Relaxed structures: Fm-3m Cu(100) on P2/c ScNbO4(110)

6 cells of Cu(100) on 1 of ScNbO4(110), with [011] along [001]; the film is strained by +1.0% and −1.9% in the plane and +0.7% along its normal. The learned potential PET-MAD placed the film on the substrate, for up to three pairs of terminations. DFT then relaxed up to 6 Å on each side of the interface, with the rest of the substrate held and the rest of the film rigid, and the same atoms of each slab alone.

The interface (Cu42Nb10O40Sc10), relaxed in r2SCAN+rVV10:
102
Lattice="5.0889 0 0 -0.0962 7.4417 0 0 0 44.8" pbc="T T F"
O 3.832 0.839 7.104
O 4.315 4.289 7.161
Sc 4.082 6.288 7.741
Nb 3.822 2.581 7.836
O 2.097 2.981 8.229
O 0.758 6.882 8.338
O 4.709 2.303 9.477
O 3.103 5.982 9.471
Sc 1.402 3.164 10.104
Nb 1.427 6.907 10.053
O 2.261 1.176 10.303
O 0.499 4.988 10.338
O 4.894 7.287 11.128
O 3.152 3.673 11.177
Sc 3.98 1.618 11.396
Nb 3.972 5.343 11.405
O 2.365 6.351 11.912
O 0.609 2.643 12.032
O 4.734 5.283 13.117
O 3.023 1.581 13.212
Nb 1.417 2.604 13.726
Sc 1.369 6.321 13.73
O 2.19 4.303 13.949
O 0.478 0.673 13.983
O 4.899 2.946 14.82
O 3.091 6.758 14.854
Nb 3.961 1.015 15.076
Sc 3.913 4.74 15.073
O 2.355 2.038 15.591
O 0.547 5.778 15.686
O 4.734 0.959 16.789
O 2.926 4.699 16.884
Sc 1.369 1.997 17.402
Nb 1.32 5.722 17.398
O 2.094 7.421 17.621
O 0.382 3.791 17.655
O 3.091 2.433 18.525
O 4.803 6.064 18.491
Sc 3.913 0.416 18.745
Nb 3.865 4.132 18.748
O 2.259 5.156 19.262
O 0.547 1.454 19.357
O 4.66 4.087 20.452
O 2.918 0.38 20.553
Nb 1.314 1.385 21.071
Sc 1.291 5.127 21.073
O 2.108 3.074 21.307
O 0.289 6.895 21.325
O 4.79 1.741 22.15
O 2.989 5.545 22.2
Sc 3.861 3.549 22.369
Nb 3.765 7.253 22.429
O 2.215 0.778 22.989
O 0.494 4.524 23.014
O 4.488 7.22 24.112
O 3.072 3.626 24.245
Nb 1.405 4.2 24.625
Sc 1.204 0.541 24.739
O 0.653 2.517 25.114
O 1.617 6.008 25.339
Cu 0.434 3.196 27.046
Cu 0.376 5.747 27.02
Cu 2.946 5.766 27.004
Cu 2.998 3.245 27.138
Cu 2.999 0.798 27.246
Cu 0.441 0.763 27.343
Cu 1.683 4.494 28.826
Cu 4.252 4.51 28.794
Cu 1.731 2.048 28.927
Cu 4.259 2.054 28.937
Cu 1.654 6.933 28.915
Cu 4.169 6.915 28.887
Cu 0.454 0.767 30.672
Cu 3.007 0.769 30.68
Cu 0.433 3.269 30.679
Cu 2.983 3.273 30.683
Cu 0.393 5.724 30.68
Cu 2.938 5.716 30.672
Cu 1.718 2.013 32.471
Cu 4.262 2.013 32.471
Cu 1.686 4.494 32.471
Cu 4.23 4.494 32.471
Cu 1.653 6.974 32.471
Cu 4.198 6.974 32.471
Cu 0.462 0.773 34.237
Cu 3.006 0.773 34.237
Cu 0.43 3.254 34.237
Cu 2.974 3.254 34.237
Cu 0.398 5.735 34.237
Cu 2.942 5.735 34.237
Cu 1.717 2.012 36.025
Cu 4.262 2.012 36.025
Cu 1.685 4.492 36.025
Cu 4.23 4.492 36.025
Cu 1.653 6.973 36.025
Cu 4.198 6.973 36.025
Cu 0.462 0.772 37.754
Cu 3.006 0.772 37.754
Cu 0.43 3.252 37.754
Cu 2.974 3.252 37.754
Cu 0.398 5.733 37.754
Cu 2.942 5.733 37.754

The strained slab of Fm-3m Cu(100) alone (Cu42), relaxed in r2SCAN+rVV10:
42
Lattice="5.0889 0 0 -0.0962 7.4417 0 0 0 24" pbc="T T F"
Cu 0.467 0.787 6.697
Cu 3.011 0.789 6.697
Cu 0.438 3.267 6.697
Cu 2.983 3.269 6.697
Cu 0.404 5.748 6.697
Cu 2.948 5.75 6.697
Cu 1.725 2.029 8.425
Cu 4.269 2.028 8.425
Cu 1.694 4.509 8.425
Cu 4.238 4.509 8.425
Cu 1.659 6.989 8.425
Cu 4.203 6.989 8.425
Cu 0.468 0.788 10.215
Cu 3.012 0.788 10.215
Cu 0.437 3.269 10.215
Cu 2.982 3.269 10.215
Cu 0.404 5.749 10.215
Cu 2.948 5.749 10.215
Cu 1.725 2.028 12.001
Cu 4.269 2.028 12.001
Cu 1.692 4.509 12.001
Cu 4.237 4.509 12.001
Cu 1.66 6.99 12.001
Cu 4.205 6.99 12.001
Cu 0.469 0.789 13.767
Cu 3.013 0.789 13.767
Cu 0.437 3.269 13.767
Cu 2.981 3.269 13.767
Cu 0.405 5.75 13.767
Cu 2.949 5.75 13.767
Cu 1.724 2.027 15.555
Cu 4.269 2.027 15.555
Cu 1.692 4.508 15.555
Cu 4.237 4.508 15.555
Cu 1.66 6.988 15.555
Cu 4.205 6.988 15.555
Cu 0.469 0.787 17.284
Cu 3.013 0.787 17.284
Cu 0.437 3.267 17.284
Cu 2.981 3.267 17.284
Cu 0.405 5.748 17.284
Cu 2.949 5.748 17.284
